Relaxed surfaces of Ir15Ga16 (Fm-3m)

Miller indices refer to the conventional cell with roughly a = 12.1 Å. A slab's termination, or an adsorbate's site, needn't be the most stable one. Unless it was free, the lattice is the bulk crystal's, which may come from another functional.

A (110) slab (48 Ga and 45 Ir atoms), relaxed in r2SCAN with the first 31 atoms held:
93
Lattice="8.5157 0 0 0 12.043 0 0 0 25.0789" pbc="T T F"
Ga 4.258 4.597 11.418
Ga 4.258 7.446 11.418
Ir 2.135 0 11.526
Ir 6.38 0 11.526
Ga 4.258 1.513 11.543
Ir 2.129 3.011 11.532
Ir 6.387 3.011 11.532
Ga 0 4.509 11.522
Ir 2.122 6.021 11.539
Ir 6.393 6.021 11.539
Ga 0 7.534 11.522
Ir 2.129 9.032 11.532
Ir 6.387 9.032 11.532
Ga 4.258 10.53 11.543
Ga 0 1.425 11.647
Ga 0 10.618 11.647
Ir 4.258 0 13.661
Ga 2.015 1.425 13.661
Ga 6.501 1.425 13.661
Ir 0 3.02 13.661
Ir 4.258 3.011 13.661
Ga 2.139 4.509 13.661
Ga 6.376 4.509 13.661
Ir 0 6.021 13.661
Ir 4.258 6.021 13.661
Ga 2.139 7.534 13.661
Ga 6.376 7.534 13.661
Ir 0 9.023 13.661
Ir 4.258 9.032 13.661
Ga 2.015 10.618 13.661
Ga 6.501 10.618 13.661
Ga 0 1.506 7.025
Ga 4.258 1.49 7.027
Ga 4.258 4.548 7.04
Ga 4.258 7.495 7.04
Ga 0 10.537 7.025
Ga 4.258 10.553 7.027
Ga 0 4.456 7.147
Ga 0 7.587 7.147
Ir 2.1 0 7.365
Ir 6.416 0 7.365
Ir 2.162 3.027 7.392
Ir 6.353 3.027 7.392
Ir 2.107 6.021 7.353
Ir 6.409 6.021 7.353
Ir 2.162 9.016 7.392
Ir 6.353 9.016 7.392
Ir 4.258 0 9.433
Ga 2.113 1.505 9.369
Ga 6.402 1.505 9.369
Ga 2.208 4.569 9.373
Ga 6.308 4.569 9.373
Ga 2.208 7.474 9.373
Ga 6.308 7.474 9.373
Ga 2.113 10.538 9.369
Ga 6.402 10.538 9.369
Ir 0 0 9.512
Ir 0 3.009 9.488
Ir 4.258 3.003 9.503
Ir 0 6.021 9.47
Ir 0 9.034 9.488
Ir 4.258 9.04 9.503
Ir 2.151 0 15.723
Ir 6.365 0 15.723
Ga 0 1.441 15.724
Ir 2.131 3.004 15.697
Ir 6.384 3.004 15.697
Ir 2.184 6.021 15.733
Ir 6.332 6.021 15.733
Ir 2.131 9.039 15.697
Ir 6.384 9.039 15.697
Ga 0 10.602 15.724
Ga 4.258 1.505 15.81
Ga 0 4.519 15.84
Ga 0 7.524 15.84
Ga 4.258 10.538 15.81
Ga 4.258 4.59 16.039
Ga 4.258 7.452 16.039
Ir 0 0 17.778
Ir 0 2.904 17.776
Ir 4.258 2.925 17.841
Ir 0 6.021 17.822
Ir 0 9.139 17.776
Ir 4.258 9.118 17.841
Ir 4.258 0 17.872
Ga 2.104 4.405 18.05
Ga 6.412 4.405 18.05
Ga 2.104 7.638 18.05
Ga 6.412 7.638 18.05
Ga 2.127 1.449 18.209
Ga 6.388 1.449 18.209
Ga 2.127 10.594 18.209
Ga 6.388 10.594 18.209

A (331) slab (64 Ga and 60 Ir atoms), relaxed in r2SCAN with the first 43 atoms held:
124
Lattice="8.5157 0 0 4.2578 18.5595 0 0 0 25.3714" pbc="T T F"
Ga 8.516 4.879 10.971
Ga 6.397 14.171 10.957
Ga 10.634 14.171 10.957
Ga 4.258 4.989 11.052
Ir 2.129 3.419 11.304
Ir 6.387 3.419 11.304
Ir 4.258 12.699 11.304
Ir 8.516 12.699 11.304
Ga 8.516 1.849 11.557
Ga 4.258 1.958 11.638
Ga 6.397 11.226 11.651
Ga 10.634 11.226 11.651
Ir 2.135 0.49 12.001
Ir 6.38 0.49 12.001
Ir 4.258 9.777 11.993
Ir 8.516 9.768 11.995
Ga 4.258 17.635 12.21
Ga 8.516 17.573 12.332
Ga 2.243 8.224 12.359
Ga 6.272 8.224 12.359
Ir 8.516 6.838 12.686
Ir 6.387 16.117 12.686
Ir 10.645 16.117 12.686
Ga 2.243 5.451 13.012
Ga 6.272 5.451 13.012
Ga 4.258 14.662 13.04
Ga 8.516 14.6 13.161
Ir 4.258 3.898 13.378
Ir 8.516 3.907 13.376
Ir 6.38 13.186 13.37
Ir 10.651 13.186 13.37
Ga 2.118 2.449 13.72
Ga 6.397 2.449 13.72
Ga 4.258 11.717 13.734
Ga 8.516 11.827 13.815
Ir 4.258 0.977 14.067
Ir 8.516 0.977 14.067
Ir 6.387 10.257 14.067
Ir 10.645 10.257 14.067
Ga 4.258 8.686 14.32
Ga 8.516 8.796 14.4
Ga 6.376 18.064 14.414
Ga 10.655 18.064 14.414
Ga 8.376 0.816 7.504
Ga 4.295 1.002 7.543
Ir 1.974 2.029 7.47
Ga 6.39 10.131 7.61
Ga 10.645 10.138 7.609
Ga 2.142 7.205 7.948
Ga 6.383 7.194 7.943
Ir 8.519 8.72 8.032
Ga 4.269 16.551 8.031
Ir 6.468 17.94 7.996
Ir 10.602 18.009 7.996
Ir 4.261 8.697 8.063
Ga 8.504 16.452 8.078
Ga 2.151 4.365 8.508
Ga 6.382 4.364 8.627
Ir 8.522 5.877 8.613
Ga 4.245 13.615 8.572
Ga 8.515 13.62 8.598
Ir 4.262 5.849 8.696
Ir 6.349 15.098 8.671
Ir 10.654 15.129 8.676
Ir 8.482 3.027 9.242
Ir 10.637 12.218 9.248
Ir 4.298 2.994 9.275
Ir 6.39 12.213 9.253
Ga 6.434 1.523 9.404
Ga 4.256 10.83 9.367
Ga 8.514 10.808 9.413
Ga 2.081 1.382 9.705
Ir 4.283 -0.001 10.004
Ir 2.144 9.288 10.047
Ir 6.372 9.286 10.048
Ga 8.517 7.805 10.299
Ga 6.324 17.092 10.272
Ga 10.748 17.141 10.273
Ga 4.254 7.76 10.379
Ir 2.114 6.334 10.655
Ir 6.4 6.347 10.66
Ir 4.253 15.628 10.693
Ir 8.522 15.63 10.691
Ir 2.108 7.349 14.713
Ir 6.408 7.338 14.707
Ir 4.265 16.603 14.681
Ir 8.509 16.615 14.682
Ga 4.255 5.93 14.981
Ga 8.518 5.87 15.081
Ga 6.494 15.082 15.098
Ga 10.578 15.133 15.101
Ir 2.127 4.403 15.349
Ir 6.388 4.406 15.35
Ir 4.279 13.678 15.374
Ga 4.259 2.931 15.716
Ga 10.588 12.281 15.667
Ga 8.515 2.866 15.974
Ga 6.438 12.148 15.956
Ir 2.078 1.423 16.117
Ir 6.44 1.426 16.115
Ir 8.482 10.65 16.13
Ir 4.301 10.685 16.096
Ga 8.517 0.025 16.738
Ir 4.267 7.821 16.669
Ga 6.382 9.307 16.745
Ir 6.397 17.075 16.692
Ir 10.603 17.109 16.698
Ir 8.524 7.788 16.758
Ga 4.244 0.036 16.918
Ga 2.155 9.308 16.853
Ir 4.262 5.002 17.296
Ga 8.533 15.646 17.339
Ga 4.244 15.763 17.3
Ir 8.518 4.928 17.363
Ga 2.146 6.438 17.392
Ga 6.381 6.45 17.402
Ir 6.35 14.209 17.377
Ir 10.729 14.265 17.377
Ga 4.318 12.653 17.84
Ga 2.078 3.506 17.909
Ga 6.443 3.511 17.913
Ir 10.508 11.641 17.909
Ga 8.37 12.82 17.864
Ir 4.262 2.321 17.993

A (111) slab (32 Ga and 30 Ir atoms), relaxed in r2SCAN with the first 27 atoms held:
62
Lattice="8.5157 0 0 -4.2578 7.3748 0 0 0 28.2598" pbc="T T F"
Ir 0 2.458 11.493
Ir 4.258 2.458 11.493
Ir -2.129 6.146 11.493
Ir 2.129 6.146 11.493
Ga 2.118 1.223 12.366
Ga 6.397 1.223 12.366
Ga 4.258 4.929 12.366
Ga 0 4.917 12.502
Ir 0 0 13.231
Ir 4.258 0.007 13.226
Ir 2.135 3.684 13.226
Ir 6.38 3.684 13.226
Ga 4.258 2.458 14.113
Ga 0 2.59 14.147
Ga -2.015 6.08 14.147
Ga 2.015 6.08 14.147
Ir 2.129 1.229 14.969
Ir 6.387 1.229 14.969
Ir 4.258 4.917 14.969
Ga 0 0 15.825
Ga -2.015 3.753 15.792
Ga 2.015 3.753 15.792
Ga 0 7.243 15.792
Ir 0 2.451 16.713
Ir 4.258 2.458 16.707
Ir -2.135 6.149 16.713
Ir 2.135 6.149 16.713
Ga 0 4.917 7.366
Ir -2.04 3.739 8.253
Ir 2.04 3.739 8.253
Ir 0 7.272 8.253
Ga 4.258 2.458 8.484
Ga 0 2.301 8.693
Ga -2.266 6.225 8.693
Ga 2.266 6.225 8.693
Ir 2.096 1.21 9.743
Ir 6.42 1.21 9.743
Ir 4.258 4.955 9.743
Ir 0 4.917 9.959
Ga 0 0 10.459
Ga 4.258 0.02 10.654
Ga 2.146 3.677 10.654
Ga 6.37 3.677 10.654
Ga 0 4.917 17.543
Ga 2.117 1.222 17.569
Ga 6.399 1.222 17.569
Ga 4.258 4.93 17.569
Ir -2.089 3.71 18.325
Ir 2.089 3.71 18.325
Ir 0 7.329 18.325
Ir 0 0 18.573
Ga 4.258 2.458 19.374
Ga 0 2.393 19.725
Ga -2.185 6.178 19.725
Ga 2.185 6.178 19.725
Ir 2.209 1.275 20.027
Ir 6.307 1.275 20.027
Ir 4.258 4.824 20.027
Ir 0 4.917 20.084
Ga 4.258 0.053 20.992
Ga 2.175 3.661 20.992
Ga 6.341 3.661 20.992
